Relaxed structures from a DFT study of these cases:
- N on O's site near the interface of amorphous SiO2 on amorphous InGaZnO4 (model 2)
- N on O's site with added H near the interface of amorphous SiO2 on amorphous InGaZnO4 (model 2)

They can include metastable forms and reference structures, such as a clean host or a free molecule. Learned potentials proposed many of the starting structures, and made any amorphous part.

A periodic cell (Ga20HIn20NO149Si35Zn20, charge +4, net moment 2 μB), relaxed in r2SCAN:
246
Lattice="11 0 0 0 11 0 0 0 26.7144" pbc="T T T"
In 10.898 9.086 0.046
Zn 8.916 1.123 0.089
O 1.243 6.929 0.081
O 3.556 9.123 0.139
O 6.938 1.36 0.179
Zn 10.703 3.447 0.508
O 7.215 3.847 0.553
O 6.614 6.822 0.699
Zn 5.795 0.052 0.911
O 6.733 9.406 0.868
O 9.596 10.557 0.916
Ga 2.497 10.535 1.096
Zn 2.735 7.675 1.169
O 9.813 7.896 1.383
Zn 2.38 2.54 1.641
Zn 10.935 6.341 1.649
O 3.845 6.273 1.712
O 4.148 0.091 1.809
O 1.456 9.128 1.784
O 9.652 2.438 1.908
O 1.022 4.143 1.86
O 9.077 5.384 1.958
O 1.485 0.873 2.15
In 8.436 9.236 2.245
Zn 10.474 0.621 2.328
In 7.935 3.503 2.605
In 5.642 6.683 2.567
O 3.418 3.293 3.021
In 2.744 5.252 3.14
O 1.151 6.727 3.198
O 6.63 2.1 3.399
O 7.324 7.733 3.352
In 0.05 3.379 3.533
Ga 4.541 10.244 3.455
O 8.975 10.83 3.524
O 6.803 5.152 3.588
Ga 8.511 6.178 3.601
Ga 1.533 8.548 3.594
O 3.465 8.738 3.687
O 6.355 10.246 3.718
Zn 4.814 2.42 3.972
Zn 1.916 0.747 4.144
O 9.322 4.174 4.308
Ga 7.357 0.712 4.4
O 4.433 6.255 4.436
O 3.822 0.633 4.466
O 0.35 1.723 4.637
O 0.901 9.984 4.593
O 9.583 7.149 4.668
O 1.549 4.589 4.94
Zn 10.141 0.108 5.118
Zn 6.938 8.679 5.103
Ga 5.851 5.204 5.287
In 0.204 6.237 5.4
Ga 3.687 7.723 5.428
O 8.666 1.338 5.621
O 4.658 3.716 5.596
O 1.735 7.759 5.592
O 5.038 8.999 5.892
Ga 2.83 3.726 6.009
O 6.207 0.982 6.152
O 6.682 6.762 6.205
O 8.265 9.54 6.241
In 9.152 3.241 6.276
O 7.23 4.267 6.3
In 4.374 0.037 6.429
O 2.6 1.93 6.503
Ga 1.119 9.461 6.464
O 9.806 5.285 6.923
O 0.031 10.969 6.91
Zn 6.196 2.77 7.085
O 3.857 6.815 7.104
Zn 7.873 0.369 7.243
Ga 7.948 5.819 7.235
O 2.727 9.947 7.24
Ga 0.932 1.49 7.292
O 10.821 2.917 7.546
Zn 5.544 7.75 7.473
O 10.959 8.467 7.668
Ga 9.093 8.765 7.657
O 2.486 4.285 7.767
O 7.951 2.267 8.125
Zn 0.266 4.637 8.212
Zn 3.326 2.441 8.387
Ga 2.893 5.991 8.378
O 4.547 0.685 8.514
O 8.571 7.171 8.474
O 5.143 3.229 8.662
O 8.363 10.089 8.832
O 6.943 5.28 8.892
O 1.102 6.2 8.948
O 1.762 1.379 9.025
O 5.405 8.827 8.985
In 3.604 9.931 9.158
Ga 0.714 7.967 9.29
Ga 8.572 2.778 9.747
Ga 5.417 4.671 9.874
O 4.049 5.963 9.853
O 2.486 8.265 9.86
Ga 8.19 5.999 10.025
Zn 9.66 10.746 10.11
In 5.349 1.643 10.208
O 9.954 1.626 10.158
In 6.928 9.238 10.258
Ga 0.753 1.933 10.41
O 9.263 4.464 10.38
O 10.913 9.193 10.539
O 1.15 3.693 10.866
O 4.408 3.384 11.044
O 7.288 2.321 11.075
O 7.98 7.47 11.14
O 3.31 10.818 11.055
Ga 3.606 7.302 11.163
O 5.923 10.907 11.236
O 6.482 5.155 11.48
Ga 2.812 4.074 11.611
O 10.679 6.756 11.595
O 8.46 10.08 11.624
O 5.257 8.19 11.746
In 1.512 10.018 11.71
Zn 10.502 4.128 11.896
O 0.784 0.979 11.984
O 3.01 5.838 12.312
In 9.515 8.502 12.366
N 0.115 6.042 12.534
O 2.802 8.449 12.507
In 7.38 0.656 12.562
Zn 6.811 3.644 12.562
In 6.512 6.838 12.649
In 4.367 9.997 12.681
O 2.707 3.39 13.315
Zn 1.654 7.155 13.391
O 0.352 8.896 13.435
O 6.19 2.235 13.641
O 10.544 3.268 13.663
In 1.261 1.867 13.795
O 8.357 4.568 13.803
H 8.468 5.55 13.802
O 8.341 7.215 13.782
O 2.254 10.73 13.838
O 8.836 0.66 13.934
O 5.702 10.785 14.041
In 3.465 5.006 14.326
O 5.289 6.219 14.301
Si 1.096 9.879 14.584
Si 5.602 1.242 14.801
Si 9.507 3.82 14.799
O 9.042 9.262 15.025
O 0.032 10.993 15.078
O 4.08 1.553 15.222
O 2.226 6.505 15.165
Si 9.399 10.846 15.163
Si 8.259 7.891 15.303
O 1.649 2.577 15.641
O 8.68 2.761 15.644
O 6.681 8.081 15.583
O 4.116 8.221 15.642
Si 5.354 7.185 15.652
O 10.128 4.894 15.846
O 1.57 8.953 15.794
O 6.518 1.322 16.12
Si 2.621 7.783 16.144
Si 3.13 2.446 16.178
O 3.94 3.968 16.175
O 8.894 7.032 16.467
O 8.91 0.345 16.607
Si 8.004 1.681 16.648
O 5.23 6.155 16.878
Si 9.536 5.703 17.153
Si 4.749 4.716 17.452
O 3.093 1.943 17.678
O 2.638 7.517 17.701
O 6.011 3.853 17.875
O 8.394 4.868 17.91
O 8.003 2.259 18.136
O 10.627 6.189 18.217
O 0.681 0.787 18.41
Si 7.475 3.716 18.581
O 3.685 4.857 18.619
Si 1.948 1.77 18.811
O 1.347 3.2 19.255
Si 2.628 7.918 19.285
O 9.829 9.752 19.275
O 3.035 9.457 19.51
Si 10.812 0.032 19.58
Si 10.895 6.56 19.793
O 1.17 7.539 19.833
O 2.839 1.093 19.975
O 3.689 7.015 20.076
O 7.424 3.784 20.174
Si 3.822 5.417 20.153
O 9.89 1.117 20.375
O 9.706 7.418 20.483
Si 2.534 10.614 20.543
O 0.143 5.156 20.572
Si 9.273 8.973 20.636
O 0.939 10.477 20.613
Si 1.257 3.978 20.676
O 5.288 5.145 20.674
O 2.68 4.686 21.013
O 7.681 9.009 20.987
Si 6.513 4.395 21.37
Si 9.349 0.574 21.815
O 0.978 2.848 21.798
O 7.729 0.502 21.929
O 9.799 9.968 21.865
O 3.15 10.53 22.001
O 7.354 5.484 22.172
Si 7.199 9.97 22.231
O 5.896 3.222 22.287
O 5.606 9.823 22.302
O 9.99 1.52 22.959
Si 4.381 10.582 23.011
Si 0.424 2.244 23.176
O 4.904 1.049 23.423
O 9.591 4.936 23.386
O 8.828 7.359 23.369
Si 8.237 5.847 23.459
Si 5.316 2.582 23.625
O 7.777 9.668 23.734
O 1.332 1.171 24.021
O 3.942 3.297 24.189
O 0.457 3.45 24.254
O 3.832 9.867 24.348
O 0.89 5.99 24.365
Si 8.831 8.618 24.379
Si 10.735 4.86 24.488
O 6.444 2.77 24.791
O 7.449 5.569 24.817
O 10.26 9.164 24.834
O 3.104 7.329 24.963
O 5.541 8.258 25.412
Si 3.973 8.643 25.36
Si 2.004 6.27 25.495
Si 1.136 1.213 25.629
Si 3.437 3.433 25.705
O 8.142 8.079 25.797
O 2.734 4.863 25.945
O 10.156 4.88 26.039
O 10.703 1.772 26.172
O 2.329 2.281 26.257
O 1.438 10.762 26.286
Si 6.317 2.816 26.399
Si 6.694 8.176 26.511
O 4.708 3.075 26.701
In 8.237 5.655 26.683

A periodic cell (Ga20HIn20NO149Si35Zn20, charge +2), relaxed in r2SCAN:
246
Lattice="11 0 0 0 11 0 0 0 26.7144" pbc="T T T"
In 0.014 9.028 0.038
In 8.418 5.79 0.074
O 3.557 9.041 0.138
Zn 9.049 1.159 0.226
O 7.017 1.457 0.172
O 7.269 3.95 0.538
Zn 10.769 3.515 0.586
O 6.716 6.899 0.732
Zn 5.904 0.15 0.907
O 6.805 9.468 0.902
O 9.758 10.54 0.987
Ga 2.578 10.496 1.073
Zn 2.703 7.548 1.209
O 9.758 7.806 1.276
Zn 2.401 2.532 1.705
O 3.974 6.22 1.699
O 4.257 0.043 1.773
O 9.614 2.415 1.829
O 1.482 9.155 1.801
O 1.073 4.071 1.996
O 1.645 0.828 2.132
O 9.11 5.331 2.083
In 8.51 9.218 2.239
Zn 10.746 6.552 2.302
Zn 10.595 0.692 2.425
In 7.931 3.442 2.564
In 5.749 6.649 2.579
O 1.499 6.812 2.977
O 3.484 3.27 3.075
In 2.848 5.22 3.163
O 6.653 2.015 3.38
O 7.485 7.645 3.447
Ga 4.61 10.252 3.431
O 8.976 10.787 3.547
O 6.795 5.071 3.65
Ga 1.672 8.578 3.604
In 0.065 3.538 3.723
O 3.581 8.739 3.701
Ga 8.525 5.994 3.806
O 6.4 10.183 3.777
Zn 4.874 2.386 4.016
Zn 1.965 0.769 4.159
O 0.235 1.6 4.294
Ga 7.409 0.661 4.405
O 9.19 4.056 4.386
O 4.496 6.236 4.421
O 10.063 6.804 4.404
O 3.884 0.613 4.458
O 0.97 9.974 4.613
Zn 10.132 0.06 5.133
O 1.55 4.6 5.086
Zn 6.949 8.683 5.109
Ga 5.809 5.162 5.344
Ga 3.78 7.705 5.42
O 4.649 3.639 5.644
O 1.849 7.758 5.571
O 8.661 1.289 5.666
In 0.283 6.332 6.006
O 5.061 9.008 5.972
Ga 2.833 3.587 6.059
O 6.191 0.969 6.225
O 6.771 6.764 6.174
O 8.33 9.531 6.195
O 2.5 1.777 6.38
In 9.049 3.197 6.379
O 7.118 4.248 6.415
In 4.321 0.086 6.471
Ga 1.15 9.419 6.454
O 0 10.876 6.914
O 9.694 5.21 7.034
O 4.068 6.64 7.002
Zn 6.156 2.71 7.214
Zn 7.84 0.345 7.286
Ga 7.905 5.799 7.305
O 2.71 9.933 7.274
Ga 0.959 1.343 7.358
O 10.871 2.814 7.394
Zn 5.632 7.755 7.462
O 10.962 8.342 7.569
Ga 9.137 8.837 7.651
O 2.685 4.115 7.859
Zn 0.573 4.344 8.136
O 1.152 6.157 8.143
O 8.006 2.246 8.153
Ga 3.033 5.986 8.313
O 8.597 7.257 8.437
O 4.467 0.641 8.571
Zn 3.322 2.452 8.775
O 5.359 3.137 8.938
O 8.313 10.056 8.852
O 7.199 5.311 9.023
O 1.649 1.355 9.085
O 5.415 8.68 9.058
In 3.596 9.754 9.149
Ga 0.689 7.74 9.289
O 2.578 7.826 9.57
Ga 8.516 2.663 9.848
Ga 5.672 4.704 9.845
O 4.144 5.768 9.804
Ga 8.734 6.041 9.912
Zn 9.675 10.595 10.136
O 9.905 1.492 10.164
In 5.294 1.426 10.358
Ga 0.633 1.971 10.445
O 10.756 6.443 10.438
In 6.955 8.988 10.357
O 0.106 9.245 10.392
O 9.215 4.287 10.511
O 1.143 3.845 10.577
H 0.511 4.591 10.631
O 3.633 2.638 10.783
O 3.352 10.614 11.014
O 7.25 2.115 11.137
Ga 3.714 7.15 11.098
O 7.982 7.189 11.171
O 5.935 10.665 11.314
Ga 2.829 3.982 11.606
O 5.96 4.809 11.687
O 8.526 9.859 11.654
In 1.488 10.111 11.737
O 5.332 7.93 11.835
N 10.755 6.478 11.974
O 0.857 1.144 12.051
O 2.992 5.741 12.196
Zn 9.864 4.747 12.318
O 2.732 8.32 12.279
In 9.561 8.22 12.384
In 7.38 0.419 12.61
Zn 6.888 3.433 12.642
In 6.663 6.481 12.739
In 4.334 9.742 12.718
Zn 1.408 7.052 12.954
O 2.544 3.48 13.35
O 0.308 9.019 13.393
O 6.108 2.001 13.601
O 8.166 4.686 13.554
O 10.339 3.462 13.777
O 2.358 10.584 13.777
O 8.874 0.764 13.894
In 0.988 2.09 13.866
O 8.201 7.479 13.888
O 5.606 10.599 14.119
In 3.375 5.126 14.276
O 5.249 6.218 14.363
Si 1.106 9.911 14.531
Si 9.142 4.032 14.749
Si 5.537 1.081 14.816
O 0.093 0.115 14.984
O 2.031 6.591 14.954
Si 9.452 0.004 15.162
O 4.055 1.549 15.252
O 8.953 9.473 15.266
Si 8.13 8.099 15.398
O 3.972 8.213 15.547
O 8.222 3.016 15.566
O 1.597 2.575 15.704
Si 5.261 7.24 15.666
O 6.542 8.194 15.715
O 9.794 5.063 15.819
O 1.444 9.018 15.815
Si 2.459 7.786 16.014
O 6.499 1.151 16.125
O 3.845 4.033 16.143
Si 3.104 2.474 16.165
O 9.089 0.727 16.548
Si 7.899 1.812 16.606
O 8.76 7.253 16.594
O 5.1 6.237 16.921
Si 9.34 5.862 17.173
Si 4.647 4.769 17.429
O 2.517 7.472 17.581
O 3.115 2.01 17.685
O 5.907 3.89 17.83
O 8.215 5.036 17.971
O 7.913 2.375 18.106
O 10.522 6.207 18.201
O 0.714 0.826 18.417
Si 7.354 3.813 18.574
O 3.643 4.853 18.655
Si 1.983 1.805 18.82
Si 2.563 7.93 19.151
O 1.378 3.225 19.288
O 9.842 9.805 19.268
O 2.963 9.477 19.377
Si 10.837 0.075 19.578
Si 10.847 6.578 19.76
O 1.131 7.548 19.764
O 2.877 1.093 19.967
O 3.656 7.079 19.96
O 7.307 3.858 20.169
Si 3.791 5.492 20.154
O 9.927 1.165 20.381
O 0.109 5.178 20.544
O 9.69 7.462 20.476
Si 2.554 10.599 20.494
Si 9.284 9.024 20.628
O 0.957 10.505 20.613
Si 1.251 4.029 20.69
O 5.244 5.286 20.751
O 2.643 4.794 21.035
O 7.695 9.082 20.983
Si 6.455 4.467 21.408
Si 9.395 0.619 21.825
O 1.002 2.897 21.815
O 7.773 0.568 21.933
O 9.826 10.008 21.855
O 3.204 10.447 21.935
Si 7.242 10.038 22.246
O 5.819 3.266 22.271
O 7.34 5.475 22.267
O 5.655 9.889 22.336
O 10.052 1.538 22.973
Si 4.384 10.605 23.006
Si 0.478 2.28 23.204
O 4.83 1.107 23.389
O 9.627 4.987 23.412
O 8.819 7.405 23.371
Si 8.266 5.88 23.524
Si 5.281 2.627 23.629
O 7.847 9.741 23.732
O 1.407 1.226 24.037
O 3.94 3.372 24.212
O 0.489 3.485 24.267
O 0.952 6.013 24.285
Si 8.881 8.669 24.381
O 3.864 9.9 24.357
Si 10.789 4.903 24.504
O 6.444 2.804 24.762
O 3.239 7.326 24.818
O 10.322 9.176 24.829
O 7.558 5.628 24.927
Si 2.066 6.367 25.401
O 5.604 8.333 25.431
Si 4.017 8.65 25.353
Si 1.226 1.258 25.659
Si 3.471 3.527 25.743
O 8.183 8.175 25.797
O 2.746 4.954 25.953
O 10.252 4.924 26.06
O 10.809 1.822 26.212
O 2.402 2.348 26.284
O 1.547 10.791 26.256
Si 6.382 2.912 26.38
Si 6.75 8.243 26.533
O 1.315 7.147 26.608
O 4.775 3.186 26.701

A periodic cell (Ga20HIn20NO149Si35Zn20, charge +2), relaxed in r2SCAN:
246
Lattice="11 0 0 0 11 0 0 0 26.7144" pbc="T T T"
In 0.023 8.983 0.042
In 8.433 5.769 0.082
O 3.547 9.004 0.137
Zn 9.069 1.114 0.233
O 7.041 1.424 0.165
O 7.282 3.918 0.529
Zn 10.783 3.478 0.564
O 6.726 6.872 0.746
Zn 5.923 0.134 0.928
O 6.812 9.439 0.918
O 9.77 10.494 1
Ga 2.584 10.456 1.087
Zn 2.705 7.507 1.213
O 9.76 7.75 1.272
Zn 2.415 2.479 1.689
O 3.983 6.186 1.703
O 9.634 2.389 1.844
O 1.483 9.11 1.812
O 4.275 10.986 1.782
O 1.087 4.024 1.974
O 9.113 5.283 2.096
O 1.669 0.783 2.154
In 8.513 9.161 2.247
Zn 10.746 6.51 2.322
Zn 10.616 0.628 2.432
In 7.923 3.401 2.551
In 5.754 6.607 2.593
O 3.516 3.225 3.034
O 1.503 6.765 2.985
In 2.85 5.163 3.149
O 6.665 1.943 3.345
Ga 4.614 10.197 3.442
O 7.497 7.591 3.47
Ga 1.671 8.53 3.619
O 8.979 10.721 3.557
In 0.028 3.462 3.657
O 6.793 5.017 3.659
O 3.575 8.691 3.724
Ga 8.528 5.941 3.824
O 6.402 10.119 3.812
Zn 4.888 2.325 3.989
Zn 1.963 0.745 4.223
O 0.197 1.537 4.263
Ga 7.421 0.604 4.393
O 9.191 4.023 4.406
O 4.485 6.183 4.429
O 10.08 6.728 4.425
O 3.906 0.565 4.465
O 0.974 9.926 4.633
O 1.557 4.516 5.037
Zn 10.123 0.015 5.151
Zn 6.953 8.625 5.152
Ga 5.789 5.103 5.346
Ga 3.768 7.647 5.438
O 4.647 3.555 5.604
O 1.834 7.69 5.601
O 8.652 1.264 5.656
Ga 2.81 3.454 6.008
In 0.332 6.157 5.976
O 5.049 8.95 5.996
O 6.728 6.735 6.19
O 8.344 9.511 6.218
O 6.185 0.929 6.255
O 2.381 1.661 6.275
In 9.05 3.174 6.38
O 7.098 4.224 6.45
In 4.326 0.021 6.476
Ga 1.157 9.398 6.465
O 10.987 10.85 6.942
O 4.046 6.585 7.026
O 9.65 5.229 7.105
Zn 6.132 2.671 7.236
Zn 7.834 0.328 7.281
Ga 7.843 5.789 7.34
O 2.721 9.875 7.292
Ga 0.892 1.374 7.396
O 10.883 2.899 7.43
Zn 5.581 7.721 7.516
O 10.988 8.292 7.597
Ga 9.17 8.858 7.681
O 2.839 3.916 7.792
O 8.032 2.235 8.133
Ga 3.078 5.674 8.228
O 1.189 5.937 8.155
O 8.492 7.321 8.438
O 4.455 0.65 8.581
Zn 10.954 4.422 8.609
Zn 3.309 2.363 8.822
O 8.354 10.088 8.884
O 5.433 3.094 9
O 1.62 1.293 9.113
O 7.122 5.374 9.084
Ga 0.865 7.539 9.075
O 5.41 8.709 9.088
In 3.582 9.793 9.191
O 2.563 7.922 9.637
Ga 8.521 2.75 9.799
O 4.071 5.733 9.799
Ga 5.615 4.679 9.893
Ga 8.648 6.18 9.929
O 9.429 4.445 10.13
O 9.928 1.646 10.23
Zn 9.608 10.789 10.181
O 0.247 9.648 10.315
In 5.268 1.434 10.431
O 10.584 7.005 10.408
In 6.983 8.999 10.366
Ga 0.699 2.046 10.489
H 10.844 8.814 10.612
O 3.623 2.695 10.794
O 1.02 3.871 10.75
O 7.307 2.207 11.122
Ga 3.697 7.168 11.082
O 3.479 10.716 11.069
O 7.941 7.224 11.268
O 6.04 10.691 11.329
Ga 2.728 4.028 11.587
O 5.856 4.816 11.722
O 8.612 9.85 11.683
O 5.323 7.924 11.836
In 1.611 10.262 11.84
Zn 10.549 4.687 11.878
N 10.789 6.65 11.911
O 0.86 1.201 12.11
O 2.942 5.806 12.197
O 2.771 8.418 12.273
In 7.476 0.492 12.58
Zn 6.881 3.472 12.642
In 9.459 8.194 12.638
In 4.426 9.732 12.75
In 6.617 6.448 12.792
Zn 1.43 7.189 12.949
O 2.53 3.544 13.363
O 0.308 9.076 13.409
O 6.08 1.981 13.495
O 8.017 4.8 13.516
O 10.351 3.704 13.603
O 8.964 0.871 13.852
In 0.911 2.231 13.87
O 2.387 10.588 13.864
O 8.067 7.505 14.019
O 5.627 10.614 14.177
In 3.356 5.191 14.265
O 5.203 6.306 14.422
Si 9.123 4.229 14.585
Si 1.099 9.951 14.581
Si 5.535 1.134 14.779
O 2.003 6.654 14.94
O 0.093 0.154 15.023
Si 9.455 0.079 15.143
O 4.056 1.621 15.211
O 8.862 9.572 15.181
O 8.378 3.092 15.448
Si 8.055 8.207 15.493
O 3.921 8.277 15.614
O 1.561 2.613 15.71
O 9.723 5.27 15.692
Si 5.206 7.303 15.744
O 6.485 8.259 15.874
O 1.378 9.039 15.868
O 6.527 1.333 16.049
Si 2.407 7.816 16.044
Si 3.081 2.508 16.139
O 3.795 4.077 16.148
O 9.065 0.787 16.524
Si 7.951 1.954 16.517
O 8.809 7.443 16.672
O 5.023 6.28 16.978
Si 9.322 5.973 17.119
Si 4.6 4.79 17.439
O 3.095 1.994 17.645
O 2.454 7.444 17.598
O 5.889 3.929 17.788
O 8.148 5.173 17.875
O 7.976 2.527 18.014
O 10.522 6.183 18.168
O 0.707 0.797 18.409
Si 7.346 3.921 18.511
O 3.626 4.813 18.691
Si 1.98 1.778 18.797
Si 2.527 7.899 19.168
O 1.373 3.191 19.28
O 9.852 9.773 19.261
O 2.933 9.444 19.387
Si 10.832 0.055 19.577
Si 10.819 6.538 19.739
O 1.102 7.508 19.793
O 2.889 1.063 19.931
O 3.63 7.051 19.968
O 7.299 3.95 20.108
Si 3.757 5.465 20.184
O 9.903 1.133 20.373
O 9.654 7.42 20.444
O 0.064 5.128 20.512
Si 2.549 10.586 20.492
Si 9.273 8.989 20.611
O 0.953 10.515 20.627
Si 1.217 3.992 20.68
O 5.194 5.265 20.819
O 7.685 9.05 20.97
O 2.591 4.777 21.05
Si 6.455 4.465 21.398
Si 9.382 0.579 21.818
O 0.972 2.857 21.803
O 9.817 9.968 21.843
O 7.761 0.529 21.928
O 3.209 10.446 21.93
O 5.879 3.218 22.245
Si 7.236 9.997 22.241
O 7.337 5.463 22.274
O 5.65 9.838 22.335
O 10.041 1.491 22.972
Si 4.39 10.576 23.004
Si 0.465 2.237 23.198
O 4.862 1.072 23.38
O 9.629 4.958 23.407
O 8.832 7.377 23.378
Si 8.271 5.855 23.529
Si 5.321 2.593 23.607
O 7.846 9.706 23.726
O 1.402 1.185 24.029
O 3.978 3.341 24.188
O 0.48 3.443 24.261
O 0.962 5.972 24.279
Si 8.882 8.644 24.385
O 3.866 9.873 24.355
Si 10.792 4.868 24.497
O 6.479 2.771 24.746
O 3.245 7.297 24.811
O 10.32 9.155 24.838
O 7.569 5.605 24.935
Si 2.079 6.328 25.393
O 5.603 8.31 25.444
Si 4.016 8.623 25.353
Si 1.238 1.218 25.653
Si 3.494 3.487 25.718
O 8.182 8.153 25.802
O 2.769 4.914 25.932
O 10.257 4.892 26.055
O 10.822 1.781 26.215
O 2.42 2.309 26.26
O 1.556 10.757 26.264
Si 6.405 2.876 26.363
Si 6.752 8.217 26.544
O 1.326 7.101 26.604
O 4.796 3.141 26.678

A periodic cell (Ga20HIn20NO149Si35Zn20, charge +2), relaxed in r2SCAN:
246
Lattice="11 0 0 0 11 0 0 0 26.7144" pbc="T T T"
In 8.408 5.785 0.065
In 0.017 9.046 0.06
O 3.562 9.069 0.148
Zn 9.047 1.184 0.241
O 7.015 1.461 0.19
O 7.273 3.955 0.54
Zn 10.768 3.536 0.598
O 6.717 6.904 0.732
Zn 5.903 0.153 0.933
O 6.82 9.479 0.909
O 9.76 10.568 1
Ga 2.574 10.523 1.088
Zn 2.703 7.578 1.228
O 9.768 7.843 1.31
Zn 2.395 2.56 1.718
O 3.979 6.251 1.707
O 4.25 0.069 1.788
O 9.607 2.444 1.839
O 1.476 9.184 1.81
O 1.065 4.097 2.007
O 1.637 0.857 2.146
O 9.097 5.356 2.09
Zn 10.737 6.567 2.325
In 8.515 9.252 2.259
Zn 10.591 0.727 2.437
In 7.926 3.474 2.583
In 5.753 6.678 2.585
O 1.5 6.838 2.971
O 3.49 3.309 3.067
In 2.847 5.252 3.175
O 6.635 2.059 3.393
O 7.487 7.676 3.456
Ga 4.593 10.282 3.451
Ga 1.641 8.599 3.618
O 8.961 10.839 3.556
In 0.058 3.578 3.737
O 6.787 5.106 3.662
O 3.55 8.775 3.709
Ga 8.526 6.023 3.826
O 6.388 10.226 3.777
Zn 4.856 2.424 4.036
Zn 1.949 0.795 4.175
O 0.231 1.642 4.315
Ga 7.396 0.71 4.42
O 9.185 4.093 4.409
O 4.479 6.273 4.427
O 10.075 6.806 4.431
O 3.866 0.649 4.471
O 0.945 10.005 4.618
Zn 10.11 0.111 5.143
O 1.54 4.635 5.099
Zn 6.931 8.723 5.107
Ga 5.786 5.2 5.348
Ga 3.744 7.74 5.418
O 1.814 7.777 5.582
O 8.657 1.372 5.672
O 4.612 3.679 5.666
O 5.034 9.046 5.953
Ga 2.788 3.618 6.094
In 0.265 6.307 6.074
O 6.177 1.005 6.22
O 6.733 6.823 6.17
O 8.315 9.588 6.181
O 2.467 1.809 6.402
In 9.069 3.279 6.429
O 7.094 4.305 6.42
In 4.311 0.105 6.474
Ga 1.125 9.453 6.456
O 10.976 10.922 6.92
O 4.035 6.676 7.006
O 9.625 5.295 7.082
Zn 6.138 2.76 7.183
Zn 7.84 0.415 7.273
Ga 7.855 5.875 7.317
O 2.698 9.944 7.268
Ga 0.902 1.415 7.369
O 10.9 2.949 7.479
Zn 5.591 7.804 7.453
O 10.931 8.369 7.565
Ga 9.114 8.887 7.636
O 2.674 4.122 7.911
O 7.991 2.302 8.145
O 1.138 6.17 8.191
Ga 3.014 5.975 8.293
O 8.507 7.36 8.472
O 4.45 0.688 8.569
Zn 0.602 4.332 8.58
Zn 3.291 2.426 8.756
O 8.306 10.141 8.83
O 5.369 3.182 8.922
O 7.133 5.402 9.026
O 5.372 8.777 9.015
O 1.633 1.304 9.08
In 3.544 9.831 9.161
Ga 0.632 7.766 9.278
O 2.501 7.933 9.636
Ga 8.517 2.703 9.832
Ga 5.62 4.751 9.825
O 4.104 5.836 9.809
Ga 8.671 6.084 9.94
O 9.89 1.522 10.143
Zn 9.661 10.637 10.143
In 6.958 9.076 10.246
In 5.307 1.511 10.333
O 10.612 6.551 10.408
O 0.033 9.256 10.393
Ga 0.64 1.947 10.45
O 9.092 4.327 10.555
O 3.628 2.7 10.74
O 0.965 3.801 10.667
O 3.274 10.662 11.04
O 7.263 2.144 11.137
Ga 3.567 7.207 11.089
O 7.874 7.267 11.16
O 5.904 10.719 11.262
Ga 2.677 3.988 11.524
O 8.489 9.861 11.65
O 5.974 4.84 11.675
O 5.188 8.044 11.747
In 1.422 10.064 11.735
N 10.713 6.482 11.948
O 0.754 1.05 12.031
Zn 10.479 4.502 11.964
O 2.893 5.753 12.166
In 9.5 8.196 12.367
O 2.687 8.372 12.378
In 7.352 0.445 12.569
Zn 6.956 3.499 12.597
In 6.423 6.632 12.584
In 4.3 9.834 12.684
Zn 1.351 7.066 12.965
O 2.579 3.431 13.283
O 0.266 9.001 13.396
O 6.126 2.089 13.565
O 10.518 3.392 13.666
In 1.177 1.909 13.832
O 2.213 10.716 13.846
O 8.229 4.527 13.878
H 8.292 5.524 13.893
O 8.153 7.122 13.862
O 8.753 0.619 13.968
O 5.586 10.676 14.078
In 3.331 5.081 14.228
O 5.188 6.208 14.3
Si 1.02 9.894 14.565
Si 5.54 1.168 14.766
Si 9.462 3.84 14.818
O 2.022 6.553 14.953
O 10.965 0.013 15.095
O 8.973 9.205 15.064
O 4.04 1.578 15.2
Si 9.34 10.79 15.179
Si 8.108 7.877 15.333
O 3.961 8.199 15.54
Si 5.234 7.211 15.617
O 6.538 8.142 15.609
O 1.608 2.591 15.671
O 8.72 2.728 15.682
O 10.037 4.961 15.843
O 1.432 8.971 15.802
Si 2.452 7.75 16.005
O 6.482 1.308 16.073
O 3.872 4.026 16.13
Si 3.11 2.486 16.155
O 8.693 7.023 16.538
O 8.841 0.3 16.623
Si 7.959 1.652 16.636
O 5.136 6.215 16.878
Si 9.453 5.735 17.169
Si 4.715 4.741 17.398
O 2.523 7.443 17.573
O 3.122 1.989 17.663
O 6.013 3.894 17.758
O 8.412 4.823 17.973
O 7.911 2.227 18.131
O 10.566 6.255 18.196
O 0.724 0.817 18.411
Si 7.418 3.701 18.565
O 3.734 4.803 18.644
Si 2 1.789 18.81
Si 2.598 7.914 19.14
O 1.406 3.214 19.279
O 9.863 9.791 19.281
O 3.002 9.46 19.364
Si 10.86 0.06 19.581
Si 10.886 6.585 19.769
O 1.177 7.543 19.785
O 2.901 1.076 19.948
O 3.706 7.055 19.916
Si 3.846 5.471 20.133
O 7.311 3.793 20.154
O 9.959 1.157 20.384
O 0.141 5.17 20.526
O 9.73 7.459 20.496
Si 2.586 10.582 20.481
Si 9.313 9.019 20.649
O 0.99 10.484 20.599
Si 1.285 4.023 20.68
O 5.291 5.282 20.75
O 2.682 4.787 21.005
O 7.725 9.075 21.006
Si 6.49 4.441 21.399
Si 9.424 0.621 21.831
O 1.037 2.902 21.816
O 7.802 0.566 21.936
O 9.861 10.012 21.867
O 3.236 10.435 21.922
O 7.4 5.448 22.233
O 5.837 3.266 22.281
Si 7.269 10.04 22.262
O 5.682 9.895 22.351
O 10.075 1.557 22.969
Si 4.401 10.607 23.009
Si 0.502 2.295 23.208
O 4.831 1.115 23.381
O 9.662 4.999 23.407
O 8.824 7.408 23.369
Si 8.29 5.874 23.512
Si 5.287 2.631 23.638
O 7.875 9.749 23.747
O 1.419 1.237 24.048
O 3.948 3.379 24.22
O 0.517 3.502 24.268
O 0.972 6.031 24.296
Si 8.896 8.662 24.392
O 3.87 9.91 24.357
Si 10.812 4.918 24.511
O 6.449 2.796 24.773
O 3.256 7.342 24.835
O 10.338 9.162 24.843
O 7.567 5.615 24.905
Si 2.08 6.386 25.418
O 5.615 8.362 25.442
Si 4.026 8.671 25.367
Si 1.227 1.279 25.67
Si 3.477 3.54 25.752
O 8.193 8.161 25.803
O 2.759 4.969 25.963
O 10.257 4.938 26.061
O 10.808 1.846 26.216
O 2.402 2.367 26.293
O 1.546 10.813 26.269
Si 6.383 2.912 26.391
Si 6.761 8.254 26.542
O 1.325 7.164 26.62
O 4.779 3.195 26.709
